Relaxed point defects in TaCuAg2S4 (P-42m)

Each is one defect in a periodic cell, named by the atoms that it adds and removes. Nearby atoms may have rearranged, and its site needn't be the most stable one. Unless it was free, the lattice is the bulk crystal's, which may come from another functional.

One S vacancy (Ag12Cu6S23Ta6, charge -2), loosely relaxed in r2SCAN:
47
Lattice="-6.0261 6.0261 5.5861 -6.0261 -6.0261 5.5861 12.0522 0 5.5861" pbc="T T T"
Cu -0.068 0.313 2.684
S 1.249 -1.054 3.971
S 4.685 1.327 4.157
S -1.309 1.464 4.158
Ag 0.075 -2.899 5.389
Ag 9.024 -0.228 5.522
Ta -5.96 -0.098 5.534
Ta 5.999 -0.019 5.525
Ag -2.988 0.064 5.505
Ag 2.973 0.003 5.55
Ta -0.017 0.113 5.555
Ag -0.12 3.123 5.716
Ta -6.059 5.928 5.663
Ag -5.421 -3.663 6.73
S -7.127 -1.518 6.935
S -1.274 -1.276 6.93
S 4.703 -1.32 6.948
S 7.349 1.248 6.904
S -4.734 1.295 6.933
S -1.475 4.953 6.872
S 1.307 1.367 7.011
S -7.469 4.515 7.003
Cu -0.068 -5.972 8.3
Cu -6.002 -0.045 8.329
Cu 6.064 -0.021 8.338
Cu 0.023 -0.002 8.382
S 7.404 -1.304 9.701
S -7.315 1.37 9.682
S 1.211 4.688 9.664
S 4.742 -4.833 9.836
S -4.719 -1.301 9.801
S 1.316 -1.338 9.765
S 4.666 1.16 9.755
S -1.283 1.274 9.806
S 7.369 4.607 9.854
Ta -6.044 0.092 11.116
Ag -9.448 0.902 11.091
Ag 5.874 2.946 11.097
Ag 0.002 -3.044 11.159
Ag -3.007 -0.019 11.226
Ta 0.023 -0.047 11.203
Ag 0.038 2.971 11.211
Ag 3.072 -0.172 11.269
S -4.72 1.388 12.532
S -1.291 -1.36 12.588
S 1.347 1.216 12.618
Cu 0.054 -0.112 14.026

One S vacancy (Ag12Cu6S23Ta6, charge -1, atomic moments summing to 0.6 μB), loosely relaxed in r2SCAN:
47
Lattice="-6.0261 6.0261 5.5861 -6.0261 -6.0261 5.5861 12.0522 0 5.5861" pbc="T T T"
S -1.351 -1.392 1.461
Cu -0.068 0.275 2.679
S 1.282 -1.092 4.01
S 4.705 1.315 4.166
S -1.316 1.457 4.163
Ag 0.049 -2.915 5.403
Ag -2.996 0.043 5.49
Ta -0.004 0.108 5.524
Ta -5.965 -0.098 5.56
Ag 9.022 -0.141 5.568
Ag 2.997 0.01 5.569
Ta 6.011 -0.02 5.552
Ag -0.089 3.119 5.689
Ag -5.509 -3.66 6.674
S -1.274 -1.268 6.899
S 7.344 1.263 6.948
S -1.444 4.907 6.919
S -7.14 -1.525 6.954
S 4.709 -1.325 6.964
S -4.72 1.277 6.966
S 1.306 1.362 6.981
Cu -0.033 -5.987 8.327
Cu -6.048 -0.028 8.35
Cu 0.02 0.001 8.35
Cu 6.063 -0.038 8.361
S 1.317 -1.345 9.733
S 7.387 -1.339 9.737
S -7.364 1.369 9.712
S 1.252 4.696 9.705
S 4.715 -4.816 9.769
S -4.747 -1.273 9.799
S 4.694 1.181 9.789
S -1.289 1.284 9.769
Ta -6.072 0.089 11.142
Ta 5.959 5.938 11.15
Ag 0.017 -3.045 11.152
Ag 3.069 -0.184 11.233
Ag -3.02 0.014 11.201
Ta 0.016 -0.048 11.159
Ag -9.429 0.769 11.165
Ag 0.026 2.973 11.19
Ag 5.947 2.955 11.16
S -1.307 -1.358 12.541
S -4.739 1.391 12.536
S 1.338 1.214 12.579
Cu 0.027 -0.107 13.969
S 1.354 -1.374 15.412

One S vacancy (Ag12Cu6S23Ta6, charge +1, atomic moments summing to 0.6 μB), relaxed in r2SCAN:
47
Lattice="-6.0261 6.0261 5.5861 -6.0261 -6.0261 5.5861 12.0522 0 5.5861" pbc="T T T"
S -1.378 -1.367 1.357
Cu -0.288 -0.266 2.921
S 1.294 -1.293 4.173
S -1.313 1.307 4.184
S 4.71 1.335 4.179
Ag 0.006 -2.991 5.62
Ta -5.998 0.005 5.596
Ag -2.997 -0.03 5.603
Ta 0.021 0.03 5.618
Ag 3.01 0.037 5.587
Ta 6.006 0.014 5.584
Ag 8.979 -0.01 5.581
Ag -6.001 2.975 5.59
Ag 0.04 3.035 5.589
S -7.289 -1.326 7.007
S -1.281 -1.282 7.023
S 4.699 -1.291 6.991
S -4.68 1.308 6.998
S 1.332 1.341 7.005
S 7.323 1.317 6.995
S -1.298 4.745 6.98
Cu 0 -5.983 8.379
Cu -5.977 0.004 8.392
Cu 0.04 0.021 8.4
Cu 6.016 0.011 8.382
S 4.696 -4.754 9.762
S -4.664 -1.285 9.79
S 1.342 -1.296 9.785
S 7.337 -1.313 9.758
S -7.299 1.322 9.76
S -1.278 1.323 9.779
S 4.727 1.31 9.788
S 1.283 4.727 9.759
Ag -8.921 -0.237 10.919
Ag 5.807 -2.953 10.955
Ta 5.929 5.943 11.129
Ag 0.009 -2.997 11.166
Ta -5.98 0.031 11.182
Ag -2.981 0.038 11.198
Ta 0.027 0.014 11.181
Ag 3.039 -0.01 11.203
Ag -0.002 3.029 11.195
S -1.291 -1.295 12.58
S -4.695 1.344 12.598
S 1.335 1.327 12.592
Cu 0.018 0.018 13.95
S 1.288 -1.304 15.364

One Ag vacancy (Ag11Cu6S24Ta6, charge -1), loosely relaxed in r2SCAN:
47
Lattice="-6.0261 6.0261 5.5861 -6.0261 -6.0261 5.5861 12.0522 0 5.5861" pbc="T T T"
S -1.327 -1.308 1.409
Cu -0.017 0.045 2.779
S 1.304 -1.287 4.153
S -1.307 1.326 4.207
S 4.737 1.291 4.161
Ag 0.006 -3.03 5.521
Ta -6.023 -6.023 5.587
Ag -6.03 -3.027 5.636
Ag -3.013 -0.005 5.589
Ta 0.01 0.003 5.578
Ag 3.02 -0.011 5.554
Ta 6.033 -0.009 5.58
Ag 9.033 -0.005 5.604
Ag -0.005 3.035 5.642
S -4.713 -4.754 6.951
S -7.335 -1.292 7.007
S -1.286 -1.319 6.978
S 4.714 -1.315 6.981
S -4.722 1.32 6.969
S 1.333 1.296 6.987
S 7.322 1.307 6.996
S -1.313 4.766 6.965
Cu -6.024 0.029 8.387
Cu 0.016 -0.001 8.374
Cu 6.011 0.002 8.379
Cu 0.031 6 8.364
S 4.686 -4.715 9.771
S -4.695 -1.314 9.755
S 1.315 -1.315 9.771
S 7.315 -1.314 9.774
S -7.346 1.267 9.799
S -1.293 1.305 9.759
S 4.696 1.3 9.768
S 1.324 4.705 9.78
Ag 6.038 3.036 11.122
Ag -0.01 -3.024 11.164
Ta -6.024 0 11.169
Ag -3.004 -0.007 11.152
Ta -0.001 -0.009 11.173
Ag 3.007 -0.008 11.196
Ta 6.016 0.003 11.176
Ag 0.012 3.002 11.176
S -1.317 -1.32 12.56
S -4.68 1.313 12.575
S 1.294 1.291 12.591
Cu -0.022 -0.024 13.977
S 1.314 -1.252 15.387

One Cu vacancy (Ag12Cu5S24Ta6, charge -1), loosely relaxed in r2SCAN:
47
Lattice="-6.0261 6.0261 5.5861 -6.0261 -6.0261 5.5861 12.0522 0 5.5861" pbc="T T T"
Ta -0.004 0.005 0.026
S -1.312 -1.306 1.376
Cu 5.997 0.006 2.791
S 1.314 -1.302 4.206
S -1.303 1.311 4.211
S 4.698 1.293 4.201
Ag -5.958 -3.019 5.557
Ag 0.065 -2.997 5.597
Ag 3.004 -0.068 5.614
Ag 9.051 -0.069 5.556
Ta -6.016 0.004 5.58
Ta 0.003 0.006 5.555
Ta 6.028 -0.013 5.584
Ag -2.998 0.069 5.613
Ag -0.069 3.008 5.614
S -4.723 -4.718 6.958
S -7.312 -1.322 6.977
S -1.303 -1.304 6.995
S 4.744 -1.322 7.01
S -4.744 1.333 6.989
S 1.314 1.313 6.998
S 7.357 1.292 6.968
S -1.347 4.751 6.984
Cu -6.026 0.01 8.377
Cu 0.002 0.009 8.373
Cu 6.056 0.006 8.378
S 1.285 4.704 9.744
S 4.713 -4.712 9.756
S -4.738 -1.321 9.779
S 1.305 -1.318 9.762
S 7.374 -1.278 9.771
S -7.307 1.336 9.765
S -1.316 1.298 9.772
S 4.711 1.289 9.75
Ag -9.053 0.073 11.142
Ag 0 -3.026 11.172
Ta -6.034 0.005 11.174
Ag -3.019 -0.026 11.171
Ta 0.001 -0.01 11.17
Ag 3.02 -0.028 11.172
Ag 0.001 3 11.169
Ag 5.964 3.026 11.156
S -1.304 -1.316 12.579
S -4.711 1.291 12.591
S 1.316 1.298 12.569
Cu -0.001 0.01 13.968
S 1.306 -1.302 15.347

One Ta vacancy (Ag12Cu6S24Ta5, charge -5), loosely relaxed in r2SCAN:
47
Lattice="-6.0261 6.0261 5.5861 -6.0261 -6.0261 5.5861 12.0522 0 5.5861" pbc="T T T"
S -1.56 -1.525 1.802
Cu 0.015 0.033 2.124
S 1.263 -1.285 4.125
S -1.267 1.277 4.159
S 4.691 1.281 4.173
Ag 0.035 -3.03 5.511
Ag 2.984 -0.099 5.547
Ag -3.035 0.053 5.527
Ag -6.027 -3.904 5.586
Ta -6.024 0.025 5.585
Ta -0.005 -0.013 5.551
Ta 6.018 -0.013 5.585
Ag 10.019 0.047 5.597
Ag -0.075 2.998 5.598
S 7.33 1.247 6.939
S -1.338 4.758 6.939
S -7.276 -1.317 6.953
S -1.311 -1.329 6.964
S 4.705 -1.331 6.982
S 1.312 1.278 6.993
S -4.74 1.351 6.959
S -4.448 -4.426 7.383
Cu -6.015 0.02 8.368
Cu 0.002 -0.048 8.376
Cu 6.017 0.02 8.388
Cu 0.003 5.971 8.376
S 4.449 -4.423 9.372
S -4.701 -1.333 9.771
S 1.317 -1.328 9.791
S 7.281 -1.317 9.803
S -7.331 1.245 9.817
S -1.306 1.279 9.76
S 4.742 1.351 9.798
S 1.342 4.758 9.816
Ag -0.033 -3.028 11.243
Ag -2.98 -0.098 11.206
Ag -10.024 0.044 11.158
Ta -6.013 -0.015 11.169
Ta 0.01 -0.014 11.201
Ag 3.037 0.055 11.234
Ag 0.085 2.997 11.161
Ag 6.022 3.99 11.169
S -1.259 -1.281 12.631
S -4.686 1.281 12.581
S 1.265 1.272 12.604
Cu -0.015 0.037 14.627
S 1.556 -1.526 14.954

One Ta vacancy (Ag12Cu6S24Ta5, charge -4, atomic moments summing to 0.8 μB), loosely relaxed in r2SCAN:
47
Lattice="-6.0261 6.0261 5.5861 -6.0261 -6.0261 5.5861 12.0522 0 5.5861" pbc="T T T"
S -1.552 -1.518 1.79
Cu 0 0.034 2.202
S 1.29 -1.31 4.14
S -1.296 1.299 4.169
S 4.709 1.288 4.171
Ag 0.014 -3.037 5.509
Ag 2.998 -0.078 5.541
Ag -3.042 0.038 5.532
Ta -0.005 -0.013 5.528
Ag -6.027 -3.879 5.587
Ta -6.025 0.016 5.585
Ta 6.033 -0.013 5.586
Ag 10.036 0.043 5.589
Ag -0.062 3.009 5.591
S -1.302 -1.317 6.948
S 7.348 1.245 6.948
S -1.345 4.753 6.941
S -7.275 -1.328 6.954
S 4.706 -1.322 6.985
S 1.303 1.274 6.969
S -4.744 1.35 6.955
S -4.475 -4.439 7.381
Cu -6.021 0.021 8.367
Cu 0.002 -0.035 8.377
Cu 6.023 0.02 8.389
Cu 0.002 5.962 8.376
S 4.474 -4.437 9.377
S -4.703 -1.323 9.771
S 1.308 -1.318 9.804
S 7.28 -1.328 9.802
S -7.347 1.244 9.809
S -1.299 1.276 9.783
S 4.745 1.349 9.801
S 1.349 4.751 9.812
Ag -0.01 -3.036 11.245
Ag -2.993 -0.078 11.214
Ag -10.039 0.042 11.167
Ta -6.028 -0.013 11.168
Ta 0.009 -0.013 11.226
Ag 3.045 0.037 11.226
Ag 0.067 3.008 11.167
Ag 6.024 3.965 11.171
S -1.287 -1.311 12.616
S -4.704 1.287 12.581
S 1.299 1.298 12.591
Cu -0.001 0.037 14.549
S 1.549 -1.517 14.967

One interstitial S atom (Ag12Cu6S25Ta6, charge -2), loosely relaxed in r2SCAN:
49
Lattice="-6.0261 6.0261 5.5861 -6.0261 -6.0261 5.5861 12.0522 0 5.5861" pbc="T T T"
Ta -0.076 -0.122 0.304
S -1.525 -1.569 1.501
S 0.997 0.996 1.925
Cu -0.358 -0.341 3.109
S 1.201 -1.436 4.495
S -1.442 1.199 4.501
S -4.684 4.684 4.461
Ag -0.86 -2.728 4.901
Ag -5.439 -3.264 5.218
Ag -2.898 -0.705 5.237
Ta 5.959 0.108 5.442
Ag 2.963 0.215 5.384
Ag -0.012 3.005 5.615
Ag 8.963 -0.098 5.699
Ag -5.95 2.891 5.818
Ta -0.008 -0.004 5.901
S -3.018 -3.116 6.025
S -7.093 -1.559 6.77
S 4.587 -1.141 6.831
S -4.485 1.03 6.756
S -1.34 4.826 6.775
S 7.222 1.433 6.862
S 1.475 1.481 7.019
S -1.057 -1.088 7.574
Cu -5.662 -0.379 8.165
Cu 5.762 0.261 8.229
Cu 0.333 0.309 8.623
S 7.145 -1.214 9.257
S -7.077 1.026 9.291
S -1.309 -4.626 9.549
S 1.264 4.764 9.72
S -4.49 -1.5 9.791
S 4.641 1.391 9.875
S 4.722 -4.781 10.012
S 1.496 -1.139 9.995
S -1.135 1.457 10.004
Ag -9.345 0.68 10.559
Ag -0.067 -2.901 11.003
Ta -5.932 -0.058 10.964
Ta 6.092 -0.098 10.969
Ag -2.921 -0.014 11.213
Ta 0.122 0.098 11.389
Ag 0.146 3.128 11.431
Ag 3.15 0.041 11.552
S -4.755 1.345 12.359
S -1.231 -1.281 12.674
S 1.382 1.357 12.887
Cu -6.019 0.026 13.787
Cu 0.036 -0.047 14.21

One interstitial S atom (Ag12Cu6S25Ta6, charge -1, atomic moments summing to 0.8 μB), loosely relaxed in r2SCAN:
49
Lattice="-6.0261 6.0261 5.5861 -6.0261 -6.0261 5.5861 12.0522 0 5.5861" pbc="T T T"
Ta -0.036 -0.116 0.185
S -1.475 -1.491 1.425
Cu -0.248 -0.358 3.013
S 4.699 1.335 4.033
S -1.385 1.174 4.335
S 1.209 -1.484 4.436
Ag -0.876 -2.713 4.846
Ag -5.47 -3.154 5.455
Ag 3.004 0.074 5.512
Ta 6.008 0.075 5.476
Ag -0.002 2.968 5.507
Ag -2.969 -0.455 5.615
Ag 9.022 0.01 5.596
Ag -6.011 2.94 5.646
Ta 0.001 -0.005 5.788
S -2.96 -3.065 6.112
S -7.161 -1.525 6.766
S 4.699 -1.205 6.91
S -4.636 1.157 6.877
S 7.284 1.436 6.863
S -1.303 4.706 6.879
S 1.436 1.44 6.973
S -4.881 -5.062 7.386
S -1.177 -1.041 7.426
Cu -5.848 -0.292 8.211
Cu 5.924 0.207 8.255
Cu 0.201 0.344 8.554
S 7.303 -1.154 9.425
S -7.278 0.98 9.44
S -4.572 -1.449 9.747
S 1.316 4.767 9.713
S 4.653 1.359 9.792
S 4.82 -4.711 9.943
S -10.695 -1.323 9.948
S 1.371 -1.175 9.862
S -1.222 1.461 9.969
Ag -0.083 -2.927 11.042
Ta -5.987 -0.083 11.019
Ta 6.07 -0.051 11.012
Ag -2.979 0 11.228
Ag 3.094 -0.019 11.33
Ta 0.067 0.08 11.315
Ag -9.045 0.35 11.275
Ag 0.161 3.097 11.339
S -4.804 1.346 12.374
S -1.255 -1.267 12.658
S 1.402 1.319 12.756
Cu -6.011 0.023 13.823
Cu 0.075 -0.007 14.129

One interstitial Ag atom (Ag13Cu6S24Ta6, charge +1), relaxed in r2SCAN:
49
Lattice="-6.0261 6.0261 5.5861 -6.0261 -6.0261 5.5861 12.0522 0 5.5861" pbc="T T T"
S -1.309 -1.306 1.394
Cu -0.024 0.002 2.788
Ag 3.015 -0.009 2.794
S 1.265 -1.378 4.205
S -1.32 1.289 4.181
S 4.743 1.365 4.209
Ag 0.075 2.983 5.477
Ta -6.025 0.014 5.584
Ag -3.025 -0.009 5.591
Ta -0.024 -0.014 5.599
Ta 6.039 -0.001 5.603
Ag 9.04 -0.002 5.585
Ag -6.027 3.013 5.59
Ag -0.081 -3.045 5.69
Ag 3.006 -0.018 5.704
S -4.744 -4.667 6.961
S -7.338 -1.296 6.987
S -1.336 -1.304 7.015
S 4.733 -1.313 7.003
S -4.707 1.318 6.993
S 1.287 1.306 6.992
S 7.35 1.299 7.006
S -1.265 4.649 6.963
Cu 0.021 -6.02 8.382
Cu -6.015 0.007 8.369
Cu -0.014 0.008 8.385
Cu 6.023 0.012 8.385
S -4.693 -1.303 9.74
S 4.704 -4.725 9.752
S 1.31 -1.295 9.769
S 7.335 -1.3 9.761
S -7.316 1.303 9.763
S -1.321 1.319 9.763
S 4.717 1.322 9.766
S 1.31 4.723 9.775
Ag 5.946 -2.982 11.089
Ag -9.033 -0.023 11.055
Ta -6.001 -0.012 11.155
Ag -3.003 -0.008 11.167
Ta -0.002 0.015 11.172
Ag 3.012 0.018 11.173
Ag -0.001 3.014 11.163
Ag 0.084 -2.98 11.261
S -1.31 -1.298 12.582
S -4.709 1.29 12.575
S 1.307 1.324 12.577
Cu 0.002 0.013 13.957
S 1.293 -1.314 15.337
Ta -0.012 -0.002 16.739

One interstitial Cu atom (Ag12Cu7S24Ta6, charge +1), relaxed in r2SCAN:
49
Lattice="-6.0261 6.0261 5.5861 -6.0261 -6.0261 5.5861 12.0522 0 5.5861" pbc="T T T"
S -1.274 -1.277 1.388
Cu 0.041 -0.009 2.792
S -1.276 1.315 4.143
S 4.623 1.352 4.125
S 1.306 -1.34 4.198
Ag -2.996 0.021 5.534
Ta 6.007 0.038 5.536
Ag 0.121 3.002 5.458
Ag -5.901 -2.992 5.581
Ag -0.052 -2.996 5.613
Ta -0.004 0.004 5.583
Ag 2.997 -0.027 5.601
Ag 9.068 0.058 5.574
S -4.684 1.333 6.939
S 7.309 1.357 6.928
S -1.308 4.727 6.943
S -4.554 -4.769 7.049
S -7.274 -1.314 6.956
S -1.336 -1.282 6.992
S 4.741 -1.287 6.954
S 1.309 1.315 6.98
Cu -2.514 -5.514 7.858
Cu -5.966 0.015 8.327
Cu 6.031 0.04 8.332
Cu -0.002 0.014 8.372
S -4.666 -1.272 9.737
S 7.369 -1.274 9.703
S -7.276 1.334 9.687
S 4.718 1.313 9.742
S -1.287 1.352 9.747
S 1.315 4.788 9.729
S 4.818 -4.664 9.822
S 1.312 -1.29 9.759
Ag -8.99 -0.072 10.857
Ta -5.99 0.031 11.12
Ta 6.057 0.016 11.126
Ag 0.039 3.049 11.143
Ag 0.001 -2.957 11.183
Ta -11.973 -0.004 11.178
Ta 0.018 0.043 11.158
Ag 3.036 -0.013 11.169
Ag -2.986 0.051 11.155
Ag 5.999 3.015 11.155
S -4.704 1.345 12.539
S -1.304 -1.244 12.577
S 1.344 1.347 12.551
Cu -6.005 0.045 13.909
Cu 0.022 0.067 13.952
S 1.281 -1.335 15.288

One interstitial Ta atom (Ag12Cu6S24Ta7, charge +5), loosely relaxed in r2SCAN:
49
Lattice="-6.0261 6.0261 5.5861 -6.0261 -6.0261 5.5861 12.0522 0 5.5861" pbc="T T T"
S -1.233 -1.151 1.386
Cu 0 -0.037 2.908
S 1.214 -1.435 4.246
S -1.349 1.15 4.291
Ag 0.023 -3.252 5.452
Ag -3.113 -0.098 5.512
Ta 5.913 0.162 5.508
Ag 2.865 -0.11 5.639
Ag 9.037 0.115 5.578
Ag -6.021 3.113 5.585
Ta -5.916 -5.87 5.657
Ta -0.148 -0.242 5.68
Ag -0.028 2.771 5.72
S -7.337 -1.262 6.893
S 4.676 -1.163 6.915
S -4.67 1.308 6.931
S 7.246 1.405 6.897
S -1.215 4.594 6.918
S -1.588 -1.663 7.147
S 1.129 1.013 7.109
S -4.446 -4.499 7.155
Cu -5.835 -0.174 8.241
Cu 5.924 0.184 8.29
Ta -3.016 -3.098 8.38
Cu -0.192 -0.178 8.51
S -1.579 -4.494 9.594
S -4.432 -1.659 9.61
S 7.248 -1.206 9.599
S -7.156 1.016 9.646
S 4.689 1.48 9.75
S -1.358 1.308 9.819
S 1.223 4.876 9.774
S 4.808 -4.615 9.86
S 1.309 -1.26 9.864
Ag 6.048 -2.879 11.078
Ta -5.876 -0.24 11.069
Ag -8.892 -0.12 11.1
Ta 5.993 0.096 11.079
Ag -2.915 -0.107 11.236
Ag 3.012 0.202 11.174
Ag -0.018 3.117 11.168
Ag -0.009 -2.872 11.283
Ta 0.03 0.099 11.262
S -4.675 1.152 12.458
S 1.331 1.487 12.588
S -1.225 -1.202 12.742
Cu -6.031 -0.027 13.838
Cu 0.1 0.189 14.048
S 1.341 -1.17 15.422

One interstitial Ta atom (Ag12Cu6S24Ta7, charge +3, atomic moments summing to 1.4 μB), loosely relaxed in r2SCAN:
49
Lattice="-6.0261 6.0261 5.5861 -6.0261 -6.0261 5.5861 12.0522 0 5.5861" pbc="T T T"
S -1.266 -1.313 1.402
Ta 3.01 -0.055 2.792
Cu 0.078 -0.043 2.784
S -1.253 1.264 4.132
S 4.563 1.274 4.122
S 1.444 -1.334 4.157
Ag 0.149 2.95 5.388
Ag -3.007 0.011 5.536
Ta -6.008 0.03 5.58
Ta 0.011 0.001 5.605
Ta 5.997 -0.03 5.606
Ag 9.038 -0.038 5.586
Ag -6.004 3.009 5.6
Ta -5.999 5.997 5.563
Ag -0.147 -3.078 5.783
Ag 2.999 0.01 5.876
S -4.567 -4.751 7.049
S -7.315 -1.301 6.975
S -1.327 -1.286 6.97
S 4.746 -1.317 7.048
S -4.667 1.314 6.992
S 1.24 1.33 7.042
S 7.318 1.285 6.957
S -1.448 4.695 7.013
Cu -5.974 -0.009 8.36
Cu -0.054 -0.01 8.395
Cu 6.017 0.055 8.39
Cu -0.084 5.983 8.385
S 7.341 -1.279 9.732
S -7.268 1.331 9.713
S 4.732 -4.739 9.8
S -4.697 -1.284 9.786
S 1.288 -1.302 9.781
S -1.36 1.314 9.764
S 4.72 1.35 9.785
S 1.264 4.715 9.766
Ag -9.026 0.01 10.882
Ag 5.877 -2.928 10.977
Ta -6.036 0.002 11.15
Ag -3.018 0.011 11.223
Ta -0.018 0.031 11.175
Ag 3.013 0.023 11.172
Ag -0.024 3.009 11.153
Ag 0.15 -2.927 11.368
S -1.314 -1.277 12.612
S -4.773 1.262 12.627
S 1.306 1.353 12.556
Cu 0.008 0.06 13.952
S 1.28 -1.315 15.293

One interstitial Ta atom (Ag12Cu6S24Ta7, charge +1), loosely relaxed in r2SCAN:
49
Lattice="-6.0261 6.0261 5.5861 -6.0261 -6.0261 5.5861 12.0522 0 5.5861" pbc="T T T"
S -1.236 -1.192 1.306
Cu 0.111 -0.042 2.774
S 4.623 1.189 3.876
S -1.246 1.293 4.125
S 1.162 -1.539 4.236
Ag 2.994 -0.184 5.386
Ag 0.22 2.936 5.388
Ta 6.003 0.059 5.501
Ta -5.823 -5.939 5.571
Ag -5.852 -2.861 5.586
Ta -0.023 -0.047 5.575
Ag -3.02 0.135 5.552
Ag 9.118 0.236 5.625
Ag -0.292 -3.081 5.862
S 4.743 -1.253 6.917
S 1.412 1.228 6.877
S -4.72 1.496 6.936
S 7.214 1.453 6.887
Ag -3.876 4.027 6.93
S -7.261 -1.176 6.959
S -4.618 -4.555 7.117
S -1.407 -1.18 7.062
Ta -2.37 -5.726 7.16
S -0.938 4.45 7.232
Cu -5.766 -0.044 8.224
Cu 0.052 0.076 8.341
Cu 5.961 0.137 8.301
S -4.69 -1.257 9.698
S 1.318 -1.244 9.748
S 7.334 -1.111 9.687
S 4.624 1.391 9.689
S -1.222 1.452 9.681
S 4.865 -4.562 9.84
S 1.474 4.806 9.863
S -7.913 1.104 10.559
Ag 5.915 3.164 10.856
Ag -2.961 0.114 10.958
Ta 0.011 0.108 11.127
Ta 6.011 0.171 11.097
Ag -0.032 -2.88 11.154
Ag 3.011 0.051 11.182
Ag 0.094 3.093 11.162
Ta -5.946 -0.014 11.292
S -1.356 -1.169 12.504
S -4.561 1.378 12.523
S 1.321 1.38 12.561
Cu -0.049 0.107 13.933
Cu -5.719 -0.023 13.958
S 1.317 -1.191 15.195

One interstitial Ta atom (Ag12Cu6S24Ta7, charge +4, atomic moments summing to 0.7 μB), loosely relaxed in r2SCAN:
49
Lattice="-6.0261 6.0261 5.5861 -6.0261 -6.0261 5.5861 12.0522 0 5.5861" pbc="T T T"
S -1.264 -1.284 1.398
Cu 0.095 -0.049 2.787
Ta 3.012 -0.044 2.792
S 1.485 -1.338 4.15
S -1.252 1.237 4.139
S 4.523 1.274 4.119
Ag 0.167 2.936 5.379
Ag -3.014 -0.015 5.549
Ta -6.015 0.034 5.582
Ta 0.01 -0.002 5.611
Ta 5.997 -0.026 5.615
Ag 9.038 0.012 5.587
Ag -6.003 3.011 5.601
Ag -0.154 -3.086 5.784
Ag 3 0 5.917
S -7.323 -1.299 6.977
S -1.314 -1.296 6.971
S -4.665 1.314 6.996
S 1.229 1.332 7.045
S 7.306 1.29 6.964
S -1.486 4.691 7.019
S -4.527 -4.753 7.052
S 4.757 -1.325 7.052
Cu -5.974 -0.013 8.356
Cu -0.055 -0.016 8.4
Cu 6.01 0.061 8.396
Cu -0.1 5.98 8.382
S 7.333 -1.28 9.733
S -7.257 1.335 9.712
S 4.744 -4.735 9.794
S -4.712 -1.292 9.784
S 1.296 -1.3 9.779
S -1.364 1.313 9.759
S 4.716 1.36 9.789
S 1.261 4.744 9.77
Ag -9.026 0.001 10.842
Ag 5.854 -2.918 10.974
Ta -6.037 0 11.145
Ag -3.013 -0.016 11.21
Ta -0.013 0.034 11.174
Ag 3.012 0.033 11.172
Ag -0.028 3.011 11.152
Ag 0.172 -2.917 11.372
S -1.306 -1.278 12.612
S -4.774 1.237 12.618
S 1.308 1.363 12.552
Cu 0.015 0.065 13.946
S 1.269 -1.323 15.29
Ta 0.027 -0.026 16.727

One interstitial Ta atom (Ag12Cu6S24Ta7, charge +2, atomic moments summing to 0.7 μB), loosely relaxed in r2SCAN:
49
Lattice="-6.0261 6.0261 5.5861 -6.0261 -6.0261 5.5861 12.0522 0 5.5861" pbc="T T T"
S -1.279 -1.218 1.313
Cu 0.182 -0.131 2.761
S 4.597 1.199 3.828
S -1.204 1.231 4.085
S 1.232 -1.563 4.264
Ag 0.216 2.911 5.345
Ag 2.996 -0.126 5.41
Ag -2.991 0.073 5.492
Ta 5.989 0.058 5.487
Ta -5.911 -5.929 5.569
Ta 0 -0.062 5.58
Ag 9.09 0.181 5.577
Ag -0.172 -3.066 5.92
S -7.243 -1.154 6.939
S 4.723 -1.223 6.916
S 1.397 1.255 6.883
S 7.245 1.418 6.863
S -4.649 1.479 6.893
S -4.657 -4.563 7.098
S -1.378 -1.186 7.064
Ag -3.975 4.054 7.075
S -1.081 4.427 7.119
Ta -2.431 -5.604 7.195
Cu -5.713 -0.053 8.176
Cu 5.967 0.146 8.28
Cu 0.196 5.895 8.345
Cu 0.032 0.111 8.356
S 7.333 -1.132 9.648
S -4.698 -1.239 9.708
S 1.343 -1.201 9.743
S 4.66 1.421 9.681
S -1.257 1.452 9.712
S 4.814 -4.578 9.797
S 1.413 4.768 9.842
S -7.881 1.241 10.626
Ag 5.94 3.164 10.906
Ag -2.95 0.076 11.019
Ag 6.099 -2.849 11.081
Ta 0.031 0.131 11.14
Ta 6.039 0.173 11.066
Ag 0.111 -2.82 11.238
Ag 3.035 0.106 11.168
Ag 0.049 3.097 11.193
Ta -5.99 -0.058 11.265
S -1.299 -1.168 12.54
S -4.592 1.252 12.565
S 1.344 1.418 12.568
Cu 0.012 0.13 13.947
S 1.351 -1.152 15.288

S in place of one Ag atom (Ag11Cu6S25Ta6, charge +1), loosely relaxed in r2SCAN:
48
Lattice="-6.0261 6.0261 5.5861 -6.0261 -6.0261 5.5861 12.0522 0 5.5861" pbc="T T T"
S -1.228 -1.23 1.449
Cu -0.015 0.137 2.833
S 1.306 -1.254 4.172
S 4.766 1.302 4.198
S -1.329 1.361 4.27
Ag 0.02 -2.993 5.554
Ta -6.016 -0.002 5.602
Ag -3.002 -0.027 5.639
Ta 0.022 0.03 5.611
Ag 3.048 -0.014 5.596
Ta 6.08 -0.003 5.595
Ag 9.119 0.002 5.588
Ta -5.848 -5.985 5.651
Ag -6.003 -2.973 5.711
Ag 0.007 3.056 5.654
S -7.329 -1.268 7.038
S -1.258 -1.307 7.012
S 4.769 -1.314 6.992
S -4.718 1.324 6.994
S 1.357 1.323 6.997
S 7.387 1.294 7.006
S -1.259 4.782 6.99
S -4.749 -4.578 7.128
Cu 0.049 -6.013 8.382
Cu 0.063 0.01 8.379
Cu 6.065 -0.007 8.394
Cu -6.023 0.05 8.414
S 6.923 4.384 9.45
S -1.248 1.333 9.739
S -4.681 -1.29 9.778
S 1.349 -1.315 9.77
S 7.349 -1.314 9.802
S -7.302 1.314 9.81
S 4.702 1.266 9.764
S 1.372 4.735 9.771
S 4.814 -4.685 9.85
S -9.678 -0.726 10.527
Ta 0.019 -0.007 11.145
Ag -2.984 0.067 11.125
Ag 0.057 3.02 11.147
Ag 0.057 -3.024 11.184
Ta -5.983 0.031 11.185
Ag 3.017 -0.014 11.199
Ag 5.823 2.945 11.314
S -1.347 -1.312 12.504
S -4.673 1.348 12.579
S 1.297 1.292 12.595
Cu -0.133 0.067 13.911
